Relaxed point defects in Ca3Te2Se (P63/mmc)

Each is one defect in a periodic cell, named by the atoms that it adds and removes. Nearby atoms may have rearranged, and its site needn't be the most stable one. Unless it was free, the lattice is the bulk crystal's, which may come from another functional.

Se in place of one Ca atom (Ca41Se15Te28, charge -3, atomic moments summing to 0.6 μB), relaxed in r2SCAN+rVV10:
84
Lattice="8.687 7.5232 0 10.8588 -3.7616 0 4.3435 0 -22.0403" pbc="T T T"
Ca 10.93 3.67 -21.998
Ca 19.567 3.912 -21.971
Te 15.206 6.238 -20.161
Te 15.175 -1.29 -20.133
Te 10.855 -1.202 -20.092
Te 8.69 2.463 -20.095
Te 13.079 2.461 -20.121
Te 17.358 2.505 -20.123
Te 21.745 2.498 -20.083
Ca 13.025 -2.521 -18.275
Ca 6.508 1.216 -18.297
Ca 15.227 1.222 -18.28
Ca 19.541 1.244 -18.304
Ca 10.872 1.269 -18.26
Ca 13.051 4.998 -18.293
Ca 17.363 5.002 -18.288
Se 4.354 -0.009 -16.513
Se 8.689 -0.016 -16.511
Se 13.041 -0.005 -16.505
Se 17.383 -0.016 -16.524
Se 10.868 3.757 -16.516
Se 15.213 3.753 -16.508
Se 19.545 3.757 -16.516
Ca 13.037 -2.497 -14.775
Ca 6.519 1.234 -14.784
Ca 10.857 1.244 -14.772
Ca 15.23 1.253 -14.779
Ca 19.558 1.256 -14.787
Ca 13.042 5.009 -14.784
Ca 17.384 5.01 -14.764
Te 6.51 -1.276 -12.907
Te 15.223 -1.251 -12.919
Te 10.867 -1.248 -12.904
Te 8.674 2.509 -12.934
Te 13.042 2.482 -12.933
Te 17.401 2.5 -12.902
Te 10.881 6.283 -12.934
Ca 10.865 3.767 -11.07
Ca 4.361 0.035 -10.982
Ca 8.64 0.02 -11.008
Ca 13.084 -0.022 -10.975
Ca 15.19 3.684 -11.007
Ca 6.514 3.753 -10.959
Ca 19.604 3.785 -10.99
Te 10.863 1.256 -9.295
Te 8.742 5.018 -9.223
Te 13.028 5.017 -9.231
Te 17.323 4.984 -9.236
Te 13.092 -2.486 -9.118
Te 15.229 1.207 -9.08
Te 6.492 1.277 -9.104
Ca 10.736 -1.326 -7.38
Ca 6.484 -1.262 -7.263
Ca 8.823 2.466 -7.313
Ca 13.006 2.572 -7.31
Ca 10.883 6.266 -7.255
Ca 17.473 2.521 -7.249
Ca 4.344 2.611 -6.538
Se 12.516 0.175 -5.906
Se 6.937 3.844 -5.743
Se 4.348 -0.204 -5.573
Se 8.632 -0.042 -5.555
Se 15.235 3.752 -5.574
Se 19.596 3.783 -5.573
Se 10.91 3.768 -5.526
Se 14.749 0.072 -3.951
Ca 10.977 -1.283 -3.835
Ca 6.492 -1.24 -3.779
Ca 17.016 2.084 -3.751
Ca 13.127 2.344 -3.787
Ca 8.669 2.459 -3.813
Ca 10.867 6.293 -3.781
Te 8.689 -2.584 -1.969
Te 6.513 1.244 -1.881
Te 10.876 1.21 -1.892
Te 8.664 4.962 -1.909
Te 13.029 4.968 -1.89
Te 2.131 1.189 -1.82
Te 15.263 1.359 -1.33
Ca 8.676 -0.054 -0.098
Ca 4.339 0.014 -0.088
Ca 10.862 3.729 -0.057
Ca 8.649 7.47 -0.059
Ca 13.006 -0.085 -0.002

Te in place of one Ca atom (Ca41Se14Te29, charge -2), relaxed in r2SCAN+rVV10:
84
Lattice="8.687 7.5232 0 10.8588 -3.7616 0 4.3435 0 -22.0403" pbc="T T T"
Ca 19.578 3.818 -21.996
Ca 12.979 7.468 -21.996
Te 15.204 -1.254 -20.135
Te 10.884 -1.236 -20.1
Te 8.703 2.487 -20.112
Te 13.059 2.494 -20.131
Te 17.38 2.494 -20.128
Te 21.724 2.482 -20.078
Te 15.219 6.237 -20.111
Ca 13.05 -2.512 -18.272
Ca 6.521 1.238 -18.291
Ca 15.215 1.243 -18.282
Ca 19.541 1.237 -18.275
Ca 10.876 1.263 -18.271
Ca 13.049 5 -18.27
Ca 17.387 5.001 -18.274
Se 4.361 -0.006 -16.502
Se 8.7 -0.015 -16.505
Se 13.046 -0.004 -16.503
Se 17.386 -0.013 -16.511
Se 10.874 3.75 -16.498
Se 15.222 3.751 -16.497
Se 19.557 3.754 -16.502
Ca 13.044 -2.506 -14.778
Ca 6.527 1.237 -14.784
Ca 10.86 1.233 -14.78
Ca 15.235 1.254 -14.783
Ca 8.707 5.011 -14.778
Ca 13.053 5.005 -14.775
Ca 17.395 5.007 -14.764
Te 6.526 -1.267 -12.9
Te 10.881 -1.256 -12.888
Te 15.221 -1.241 -12.912
Te 8.682 2.501 -12.919
Te 13.035 2.471 -12.928
Te 17.411 2.497 -12.894
Te 10.889 6.275 -12.917
Ca 10.864 3.748 -11.06
Ca 8.682 0.007 -11.015
Ca 13.062 -0.015 -10.972
Ca 4.363 0.059 -11.015
Ca 15.183 3.682 -11.05
Ca 6.523 3.757 -10.978
Ca 19.612 3.766 -11.001
Te 13.04 5.07 -9.275
Te 10.868 1.259 -9.209
Te 17.317 4.943 -9.244
Te 8.736 5.014 -9.197
Te 13.079 -2.485 -9.082
Te 15.216 1.205 -9.085
Te 6.54 1.253 -9.124
Ca 10.665 -1.404 -7.358
Ca 6.526 -1.293 -7.264
Ca 13.08 2.755 -7.347
Ca 8.785 2.514 -7.246
Ca 17.437 2.456 -7.249
Ca 10.884 6.248 -7.243
Ca 4.518 2.409 -6.916
Se 12.332 0.403 -6.022
Se 4.396 -0.275 -5.616
Se 6.791 3.837 -5.615
Se 8.614 -0.041 -5.541
Se 15.261 3.698 -5.532
Se 10.885 3.826 -5.505
Se 19.577 3.784 -5.521
Te 13.987 -0.515 -4.324
Ca 6.506 -1.221 -3.752
Ca 13.115 2.431 -3.754
Ca 8.653 2.482 -3.761
Ca 10.985 -1.278 -3.749
Ca 17.353 2.403 -3.734
Ca 10.928 6.324 -3.739
Te 8.714 -2.521 -1.906
Te 10.883 1.249 -1.883
Te 6.498 1.257 -1.879
Te 8.72 4.987 -1.871
Te 13.058 4.982 -1.865
Te 2.112 1.116 -1.657
Te 15.303 1.351 -1.647
Ca 8.683 -0.003 -0.057
Ca 4.378 -0.011 -0.017
Ca 13.078 -0.034 -0.038
Ca 6.543 3.716 -0.009
Ca 10.885 3.751 -0.016

Te in place of one Ca atom (Ca41Se14Te29, charge -4), relaxed in r2SCAN+rVV10:
84
Lattice="8.687 7.5232 0 10.8588 -3.7616 0 4.3435 0 -22.0403" pbc="T T T"
Ca 13.291 -0.125 -21.929
Ca 23.654 3.695 -21.914
Te 10.844 -1.191 -20.152
Te 8.704 2.529 -20.15
Te 15.222 6.321 -20.167
Te 13.082 2.557 -20.085
Te 17.345 2.565 -20.11
Te 15.272 -1.259 -19.958
Te 21.609 2.511 -20.034
Ca 12.982 -2.458 -18.281
Ca 6.583 1.227 -18.282
Ca 19.479 1.235 -18.27
Ca 10.882 1.287 -18.326
Ca 15.198 1.295 -18.259
Ca 13.061 5.06 -18.307
Ca 17.377 5.073 -18.317
Se 4.345 -0.003 -16.503
Se 8.698 0.001 -16.507
Se 13.021 0.01 -16.494
Se 17.38 -0.008 -16.488
Se 10.853 3.764 -16.514
Se 15.216 3.776 -16.492
Se 19.53 3.764 -16.501
Ca 13.02 -2.516 -14.788
Ca 6.495 1.224 -14.78
Ca 10.853 1.247 -14.794
Ca 15.219 1.24 -14.774
Ca 8.7 5.005 -14.78
Ca 13.037 4.996 -14.794
Ca 17.379 4.997 -14.773
Te 6.51 -1.288 -12.911
Te 10.856 -1.255 -12.909
Te 15.185 -1.28 -12.923
Te 8.658 2.484 -12.935
Te 13.037 2.459 -12.944
Te 17.402 2.473 -12.912
Te 10.881 6.261 -12.941
Ca 10.853 3.72 -11.079
Ca 4.347 -0.009 -10.963
Ca 8.638 -0.002 -10.992
Ca 13.048 -0.045 -10.961
Ca 6.457 3.693 -10.979
Ca 15.215 3.664 -11.012
Ca 19.621 3.753 -11.014
Te 13.022 4.923 -9.318
Te 8.661 4.957 -9.279
Te 10.839 1.244 -9.233
Te 17.432 4.96 -9.247
Te 13.071 -2.528 -9.103
Te 6.475 1.219 -9.105
Te 15.195 1.17 -9.126
Ca 6.603 -1.436 -7.342
Ca 10.856 -1.229 -7.271
Ca 8.698 2.486 -7.261
Ca 13.011 2.516 -7.273
Ca 17.391 2.472 -7.284
Ca 10.754 6.095 -7.333
Ca 4.34 2.28 -6.418
Se 4.341 -0.714 -6.01
Se 8.626 0.005 -5.563
Se 12.79 0.153 -5.629
Se 10.829 3.703 -5.562
Se 15.259 3.654 -5.589
Se 19.553 3.834 -5.568
Se 6.763 3.91 -5.635
Ca 10.859 -1.172 -3.772
Ca 6.32 -0.836 -3.765
Ca 13.087 2.513 -3.796
Ca 17.349 2.499 -3.775
Ca 8.651 2.591 -3.775
Ca 11.024 6.723 -3.785
Te 4.343 1.552 -3.543
Te 8.57 -2.457 -1.944
Te 10.925 1.351 -1.877
Te 8.728 5.125 -1.907
Te 12.984 5.077 -1.906
Te 15.218 1.336 -1.808
Te 12.493 -2.4 -1.504
Te 7.045 1.309 -1.495
Ca 4.33 0.371 -0.531
Ca 10.843 3.84 -0.051
Ca 15.146 3.866 -0.055
Ca 13.058 0.104 -0.005
Ca 6.545 3.844 -0.037

Te in place of one Ca atom (Ca41Se14Te29, charge -3, atomic moments summing to 0.6 μB), loosely relaxed in r2SCAN+rVV10:
84
Lattice="8.687 7.5232 0 10.8588 -3.7616 0 4.3435 0 -22.0403" pbc="T T T"
Ca 13.155 -0.036 -21.972
Ca 23.752 3.761 -21.975
Te 10.846 -1.234 -20.134
Te 8.694 2.546 -20.106
Te 21.66 2.532 -20.075
Te 13.062 2.56 -20.095
Te 17.363 2.559 -20.124
Te 15.204 6.298 -20.13
Te 15.229 -1.231 -20.035
Ca 13.011 -2.468 -18.268
Ca 6.543 1.26 -18.27
Ca 10.872 1.281 -18.299
Ca 15.203 1.296 -18.264
Ca 19.509 1.266 -18.264
Ca 17.371 5.05 -18.281
Ca 13.037 5.051 -18.278
Se 4.343 0.008 -16.5
Se 8.69 0.005 -16.503
Se 13.023 0.015 -16.499
Se 17.374 0.006 -16.492
Se 10.856 3.772 -16.504
Se 15.211 3.776 -16.49
Se 19.533 3.772 -16.497
Ca 13.017 -2.503 -14.778
Ca 6.501 1.235 -14.769
Ca 15.214 1.249 -14.768
Ca 10.85 1.254 -14.78
Ca 19.549 1.253 -14.769
Ca 13.04 5.003 -14.776
Ca 17.371 5.01 -14.758
Te 6.507 -1.273 -12.892
Te 15.183 -1.27 -12.91
Te 10.854 -1.248 -12.902
Te 8.663 2.497 -12.923
Te 13.036 2.472 -12.927
Te 17.387 2.491 -12.9
Te 10.881 6.271 -12.932
Ca 10.858 3.74 -11.066
Ca 4.345 0.002 -10.964
Ca 8.651 0.016 -10.994
Ca 13.036 -0.022 -10.963
Ca 6.458 3.714 -10.99
Ca 15.206 3.692 -11
Ca 19.616 3.76 -11.026
Te 8.649 4.971 -9.273
Te 13.022 4.953 -9.288
Te 10.836 1.268 -9.206
Te 17.447 4.974 -9.238
Te 13.057 -2.508 -9.102
Te 6.488 1.241 -9.106
Te 15.192 1.201 -9.099
Ca 6.651 -1.405 -7.346
Ca 10.858 -1.204 -7.25
Ca 17.404 2.509 -7.267
Ca 10.706 6.122 -7.338
Ca 8.702 2.508 -7.238
Ca 12.992 2.571 -7.248
Ca 4.344 2.484 -6.798
Se 4.341 -0.721 -6.047
Se 12.802 0.188 -5.63
Se 6.753 3.936 -5.638
Se 8.646 0.006 -5.531
Se 10.805 3.745 -5.502
Se 15.264 3.7 -5.544
Se 19.566 3.84 -5.543
Te 4.353 1.381 -4.024
Ca 6.379 -0.985 -3.781
Ca 13.071 2.492 -3.778
Ca 17.355 2.491 -3.767
Ca 10.994 6.556 -3.793
Ca 10.947 -1.21 -3.744
Ca 8.59 2.555 -3.746
Te 8.637 -2.453 -1.924
Te 10.871 1.318 -1.869
Te 15.211 1.26 -1.855
Te 8.724 5.097 -1.889
Te 13.011 5.052 -1.882
Te 1.921 1.311 -1.563
Te 6.765 1.3 -1.555
Ca 4.339 0.107 -0.104
Ca 15.188 3.791 -0.07
Ca 13.053 0.074 -0.003
Ca 6.524 3.834 -0.017
Ca 10.846 3.813 -0.036

Ca in place of one Se atom (Ca43Se13Te28, charge +2), loosely relaxed in r2SCAN+rVV10:
84
Lattice="8.687 7.5232 0 10.8588 -3.7616 0 4.3435 0 -22.0403" pbc="T T T"
Ca 13.04 -0.036 -22.03
Ca 17.354 -0.029 -22.037
Te 8.779 2.529 -20.255
Te 10.754 -1.225 -20.228
Te 13.034 2.518 -20.196
Te 17.402 2.489 -20.178
Te 21.698 2.458 -20.204
Te 15.194 6.215 -20.198
Te 15.2 -1.353 -19.872
Ca 12.643 -2.636 -18.432
Ca 6.903 1.124 -18.437
Ca 15.205 1.417 -18.357
Ca 19.568 1.209 -18.32
Ca 10.901 1.276 -18.328
Ca 13 5.025 -18.31
Ca 17.323 4.98 -18.31
Ca 15.203 -1.704 -16.538
Se 17.446 -0.061 -16.533
Se 8.818 -0.049 -16.534
Se 12.993 -0.02 -16.533
Se 19.423 3.677 -16.534
Se 10.862 3.753 -16.534
Se 15.164 3.798 -16.535
Ca 13 5.029 -14.758
Ca 17.322 4.981 -14.757
Ca 10.902 1.278 -14.741
Ca 15.207 1.42 -14.713
Ca 8.71 4.972 -14.746
Ca 12.644 -2.636 -14.637
Ca 6.897 1.123 -14.634
Te 15.199 -1.349 -13.196
Te 6.505 -1.307 -12.868
Te 13.035 2.518 -12.874
Te 17.4 2.49 -12.888
Te 10.841 6.224 -12.86
Te 10.752 -1.22 -12.837
Te 8.775 2.529 -12.81
Ca 4.337 -0.005 -11.022
Ca 13.04 -0.034 -11.031
Ca 6.49 3.734 -11.027
Ca 15.218 3.736 -10.956
Ca 19.528 3.744 -10.951
Ca 8.652 -0.005 -10.906
Ca 10.894 3.758 -10.903
Te 13.038 -2.521 -9.165
Te 15.195 1.211 -9.167
Te 10.881 1.221 -9.129
Te 6.475 1.259 -9.145
Te 8.66 4.99 -9.135
Te 13.056 5.026 -9.125
Te 17.37 4.994 -9.106
Ca 8.687 2.488 -7.253
Ca 13.038 2.493 -7.254
Ca 10.851 6.252 -7.258
Ca 6.517 -1.255 -7.235
Ca 10.869 -1.271 -7.246
Ca 4.326 2.5 -7.237
Ca 17.359 2.476 -7.242
Se 4.341 -0.006 -5.512
Se 8.687 -0.009 -5.515
Se 13.027 -0.017 -5.51
Se 6.512 3.741 -5.507
Se 10.858 3.742 -5.522
Se 15.199 3.742 -5.511
Se 19.539 3.747 -5.519
Ca 6.522 -1.275 -3.779
Ca 10.843 -1.266 -3.786
Ca 4.346 2.489 -3.768
Ca 8.695 2.499 -3.777
Ca 13.018 2.48 -3.783
Ca 17.364 2.49 -3.772
Ca 10.86 6.266 -3.799
Te 8.699 -2.519 -1.861
Te 6.538 1.222 -1.896
Te 10.851 1.212 -1.858
Te 15.177 1.232 -1.89
Te 2.134 1.256 -1.881
Te 8.71 5.027 -1.901
Te 13.023 4.995 -1.919
Ca 4.312 -0.007 -0.115
Ca 10.875 3.737 -0.067
Ca 15.186 3.745 -0.075
Ca 6.549 3.761 -0.122
Ca 8.681 7.515 -0.002

Ca in place of one Se atom (Ca43Se13Te28, charge +4), loosely relaxed in r2SCAN+rVV10:
84
Lattice="8.687 7.5232 0 10.8588 -3.7616 0 4.3435 0 -22.0403" pbc="T T T"
Te 10.669 -1.188 -20.289
Te 13.05 2.386 -20.26
Te 8.845 2.588 -20.313
Te 17.418 2.486 -20.174
Te 21.741 2.491 -20.134
Te 15.142 6.235 -20.121
Te 15.196 -1.452 -19.706
Ca 12.506 -2.525 -18.511
Ca 7.026 1.226 -18.518
Ca 10.889 1.262 -18.353
Ca 15.24 1.415 -18.384
Ca 12.993 4.752 -18.441
Ca 19.594 1.229 -18.331
Ca 17.297 4.979 -18.322
Ca 15.205 -1.589 -16.534
Se 12.935 -0.079 -16.534
Se 17.481 -0.087 -16.532
Se 8.745 -0.044 -16.533
Se 10.905 3.748 -16.533
Se 19.482 3.704 -16.533
Se 15.132 3.785 -16.533
Ca 10.89 1.264 -14.714
Ca 15.238 1.414 -14.683
Ca 8.736 4.993 -14.734
Ca 17.299 4.982 -14.745
Ca 12.504 -2.522 -14.554
Ca 12.994 4.752 -14.626
Ca 7.027 1.228 -14.546
Te 15.195 -1.452 -13.362
Te 6.455 -1.289 -12.947
Te 17.417 2.488 -12.895
Te 10.886 6.255 -12.931
Te 10.671 -1.185 -12.78
Te 13.053 2.387 -12.81
Te 8.848 2.591 -12.75
Ca 4.342 -0.015 -10.995
Ca 6.521 3.762 -10.972
Ca 12.994 -0.069 -10.931
Ca 8.612 0.016 -10.855
Ca 15.23 3.747 -10.943
Ca 19.532 3.741 -10.925
Ca 10.938 3.788 -10.852
Te 13.044 -2.547 -9.157
Te 15.187 1.211 -9.182
Te 10.86 1.235 -9.112
Te 6.454 1.279 -9.143
Te 8.679 4.999 -9.13
Te 13.082 5.035 -9.12
Te 17.369 5.001 -9.115
Ca 10.866 -1.273 -7.236
Ca 15.177 -1.253 -7.222
Ca 6.528 -1.246 -7.22
Ca 8.678 2.499 -7.23
Ca 13.039 2.499 -7.239
Ca 17.357 2.483 -7.238
Ca 10.864 6.245 -7.234
Se 4.342 -0.004 -5.511
Se 8.683 -0.004 -5.513
Se 13.021 -0.01 -5.511
Se 6.51 3.746 -5.509
Se 10.859 3.747 -5.513
Se 15.202 3.745 -5.511
Se 19.544 3.75 -5.522
Ca 6.517 -1.274 -3.79
Ca 10.831 -1.256 -3.805
Ca 4.334 2.496 -3.787
Ca 8.697 2.501 -3.784
Ca 13.016 2.488 -3.791
Ca 17.381 2.483 -3.799
Ca 10.869 6.279 -3.807
Te 8.7 -2.549 -1.874
Te 6.519 1.235 -1.909
Te 15.194 1.24 -1.898
Te 2.104 1.281 -1.882
Te 8.738 5.036 -1.906
Te 13.023 4.999 -1.911
Te 10.849 1.211 -1.845
Ca 4.264 0.016 -0.171
Ca 6.588 3.79 -0.174
Ca 8.655 -0.073 -0.097
Ca 13.04 0.001 -0.055
Ca 10.887 3.746 -0.084
Ca 15.19 3.739 -0.105
Ca 8.682 7.507 -0.031

Ca in place of one Se atom (Ca43Se13Te28, charge +3, atomic moments summing to 0.2 μB), loosely relaxed in r2SCAN+rVV10:
84
Lattice="8.687 7.5232 0 10.8588 -3.7616 0 4.3435 0 -22.0403" pbc="T T T"
Te 10.719 -1.208 -20.256
Te 8.807 2.555 -20.283
Te 13.035 2.462 -20.228
Te 17.407 2.489 -20.177
Te 21.72 2.474 -20.177
Te 15.172 6.225 -20.165
Te 15.201 -1.381 -19.804
Ca 12.594 -2.584 -18.47
Ca 6.949 1.177 -18.479
Ca 15.216 1.428 -18.375
Ca 12.996 4.891 -18.376
Ca 19.581 1.223 -18.327
Ca 10.89 1.271 -18.337
Ca 17.318 4.983 -18.316
Ca 15.204 -1.629 -16.534
Se 17.466 -0.073 -16.533
Se 8.776 -0.04 -16.533
Se 12.967 -0.042 -16.533
Se 19.457 3.696 -16.532
Se 10.883 3.757 -16.534
Se 15.149 3.799 -16.534
Ca 17.316 4.985 -14.751
Ca 10.891 1.274 -14.731
Ca 15.216 1.43 -14.693
Ca 12.996 4.894 -14.692
Ca 8.722 4.985 -14.74
Ca 12.595 -2.584 -14.595
Ca 6.948 1.176 -14.588
Te 15.202 -1.377 -13.263
Te 6.484 -1.296 -12.901
Te 17.41 2.492 -12.892
Te 10.861 6.237 -12.889
Te 10.719 -1.204 -12.813
Te 13.036 2.461 -12.84
Te 8.803 2.554 -12.787
Ca 13.022 -0.054 -10.986
Ca 4.341 -0.008 -11.008
Ca 6.503 3.745 -11.004
Ca 8.636 0.003 -10.884
Ca 15.225 3.741 -10.949
Ca 19.53 3.741 -10.936
Ca 10.907 3.77 -10.879
Te 13.043 -2.535 -9.159
Te 15.192 1.209 -9.171
Te 10.873 1.223 -9.12
Te 6.468 1.265 -9.142
Te 8.665 4.991 -9.13
Te 13.065 5.026 -9.121
Te 17.369 4.995 -9.105
Ca 6.522 -1.254 -7.226
Ca 10.869 -1.276 -7.24
Ca 4.324 2.498 -7.229
Ca 8.685 2.488 -7.242
Ca 13.037 2.491 -7.245
Ca 17.359 2.476 -7.237
Ca 10.854 6.246 -7.247
Se 4.341 -0.011 -5.512
Se 8.688 -0.012 -5.514
Se 13.026 -0.019 -5.509
Se 6.511 3.739 -5.508
Se 10.857 3.742 -5.519
Se 15.2 3.74 -5.511
Se 19.542 3.744 -5.519
Ca 6.521 -1.277 -3.784
Ca 10.839 -1.266 -3.795
Ca 4.342 2.485 -3.777
Ca 8.695 2.496 -3.782
Ca 13.015 2.481 -3.789
Ca 17.371 2.484 -3.785
Ca 10.864 6.269 -3.803
Te 8.7 -2.534 -1.869
Te 6.53 1.226 -1.903
Te 10.85 1.208 -1.858
Te 15.182 1.233 -1.896
Te 2.122 1.265 -1.882
Te 8.723 5.029 -1.906
Te 13.023 4.995 -1.918
Ca 4.291 0.002 -0.141
Ca 10.88 3.739 -0.078
Ca 15.188 3.74 -0.091
Ca 6.565 3.774 -0.148
Ca 8.681 -0.053 -0.039
Ca 13.018 -0.018 -0.023
Ca 8.683 7.513 -0.017

Ca in place of one Se atom (Ca43Se13Te28, charge +1, atomic moments summing to 0.4 μB), relaxed in r2SCAN+rVV10:
84
Lattice="8.687 7.5232 0 10.8588 -3.7616 0 4.3435 0 -22.0403" pbc="T T T"
Ca 13.047 -0.037 -21.998
Ca 17.346 -0.042 -22.007
Ca 23.881 3.761 -22.017
Te 10.761 -1.226 -20.223
Te 8.774 2.523 -20.241
Te 13.037 2.53 -20.195
Te 17.394 2.492 -20.189
Te 21.69 2.463 -20.202
Te 15.199 6.219 -20.203
Te 15.199 -1.349 -19.89
Ca 12.634 -2.645 -18.359
Ca 6.908 1.111 -18.367
Ca 19.548 1.206 -18.31
Ca 10.92 1.28 -18.313
Ca 15.202 1.413 -18.335
Ca 17.324 4.982 -18.303
Ca 12.998 5.055 -18.294
Ca 15.205 -1.739 -16.536
Se 8.904 -0.076 -16.533
Se 17.417 0.003 -16.533
Se 13.025 0.054 -16.534
Se 19.343 3.65 -16.533
Se 10.843 3.763 -16.532
Se 15.154 3.809 -16.533
Ca 10.923 1.278 -14.752
Ca 8.688 4.968 -14.754
Ca 17.323 4.984 -14.763
Ca 12.998 5.055 -14.772
Ca 12.635 -2.647 -14.708
Ca 6.906 1.11 -14.7
Ca 15.203 1.415 -14.731
Te 15.199 -1.348 -13.178
Te 6.509 -1.305 -12.864
Te 13.037 2.531 -12.871
Te 17.393 2.495 -12.875
Te 10.832 6.224 -12.862
Te 10.763 -1.227 -12.844
Te 8.773 2.52 -12.826
Ca 13.048 -0.038 -11.07
Ca 6.486 3.719 -11.062
Ca 4.334 0 -11.048
Ca 15.215 3.737 -10.974
Ca 19.535 3.748 -10.976
Ca 8.66 -0.007 -10.948
Ca 10.885 3.754 -10.942
Te 13.039 -2.515 -9.166
Te 15.196 1.209 -9.169
Te 6.487 1.251 -9.152
Te 10.882 1.219 -9.142
Te 8.66 4.985 -9.145
Te 13.045 5.018 -9.134
Te 17.372 4.996 -9.114
Ca 10.87 -1.274 -7.257
Ca 8.69 2.485 -7.263
Ca 13.036 2.491 -7.262
Ca 17.363 2.476 -7.253
Ca 10.849 6.251 -7.271
Ca 6.515 -1.259 -7.248
Ca 4.332 2.491 -7.247
Se 4.339 -0.013 -5.511
Se 8.689 -0.015 -5.515
Se 13.03 -0.021 -5.511
Se 6.512 3.741 -5.508
Se 10.858 3.744 -5.52
Se 15.202 3.741 -5.511
Se 19.543 3.745 -5.518
Ca 6.523 -1.274 -3.769
Ca 10.849 -1.272 -3.775
Ca 4.348 2.485 -3.758
Ca 8.694 2.496 -3.768
Ca 13.02 2.48 -3.773
Ca 17.366 2.49 -3.762
Ca 10.858 6.263 -3.783
Te 8.697 -2.516 -1.861
Te 2.144 1.25 -1.874
Te 6.539 1.223 -1.885
Te 10.852 1.211 -1.859
Te 15.177 1.229 -1.881
Te 8.702 5.022 -1.893
Te 13.028 4.998 -1.912
Ca 4.318 -0.005 -0.079
Ca 10.871 3.737 -0.051
Ca 6.542 3.759 -0.085
Ca 15.191 3.75 -0.049

Ca in place of one Te atom (Ca43Se14Te27, charge +2), loosely relaxed in r2SCAN+rVV10:
84
Lattice="8.687 7.5232 0 10.8588 -3.7616 0 4.3435 0 -22.0403" pbc="T T T"
Ca 8.648 -0.009 -22
Ca 15.245 3.725 -22
Ca 10.851 3.771 -22.026
Ca 19.555 3.812 -22.013
Ca 15.165 -1.329 -21.065
Te 8.631 2.529 -20.158
Te 13.035 2.479 -20.159
Te 21.754 2.567 -20.162
Te 10.933 -1.239 -20.149
Te 17.376 2.462 -20.141
Te 15.176 6.307 -20.139
Ca 10.856 1.264 -18.229
Ca 15.202 1.276 -18.166
Ca 19.559 1.252 -18.224
Ca 13.024 5.018 -18.226
Ca 17.381 5.014 -18.243
Ca 12.996 -2.523 -18.137
Ca 6.543 1.242 -18.147
Se 4.341 0.007 -16.517
Se 8.693 -0.005 -16.531
Se 13.033 0.004 -16.522
Se 17.373 0 -16.524
Se 10.859 3.765 -16.534
Se 15.207 3.767 -16.536
Se 19.538 3.76 -16.524
Ca 13.036 -2.499 -14.71
Ca 6.509 1.261 -14.713
Ca 10.86 1.26 -14.744
Ca 15.206 1.251 -14.721
Ca 19.548 1.253 -14.739
Ca 13.027 5.017 -14.744
Ca 17.373 5.016 -14.742
Te 6.514 -1.255 -12.888
Te 10.854 -1.25 -12.889
Te 15.202 -1.25 -12.869
Te 8.69 2.507 -12.887
Te 13.032 2.511 -12.891
Te 17.377 2.51 -12.887
Te 10.856 6.269 -12.887
Ca 4.34 -0.007 -11.007
Ca 8.687 -0.003 -11.011
Ca 13.023 0.004 -11.006
Ca 6.522 3.765 -11.004
Ca 10.861 3.761 -11.011
Ca 15.205 3.762 -11.013
Ca 19.544 3.766 -11.012
Te 13.029 -2.511 -9.134
Te 6.516 1.244 -9.138
Te 10.856 1.256 -9.131
Te 15.195 1.258 -9.136
Te 8.697 5.023 -9.134
Te 13.032 5.011 -9.132
Te 17.372 5.013 -9.133
Ca 6.507 -1.265 -7.279
Ca 10.86 -1.257 -7.294
Ca 4.352 2.505 -7.307
Ca 8.68 2.517 -7.307
Ca 13.029 2.515 -7.279
Ca 17.367 2.497 -7.305
Ca 10.872 6.265 -7.279
Se 8.682 -0.056 -5.501
Se 4.329 0.009 -5.484
Se 12.988 0.028 -5.501
Se 10.858 3.742 -5.488
Se 6.513 3.76 -5.531
Se 15.222 3.767 -5.48
Se 19.59 3.78 -5.496
Ca 8.676 2.376 -3.877
Ca 4.238 2.579 -3.869
Ca 17.485 2.553 -3.865
Ca 6.505 -1.284 -3.784
Ca 10.86 -1.254 -3.794
Ca 13.01 2.533 -3.785
Ca 10.891 6.274 -3.787
Te 6.297 1.338 -2.016
Te 15.373 1.391 -2.01
Te 8.726 4.771 -2.023
Te 13.032 5.021 -1.854
Te 8.795 -2.447 -1.704
Te 10.86 1.145 -1.723
Te 2.063 1.306 -1.706
Ca 13.429 0.248 -0.19
Ca 8.275 0.267 -0.202
Ca 8.707 7.002 -0.211
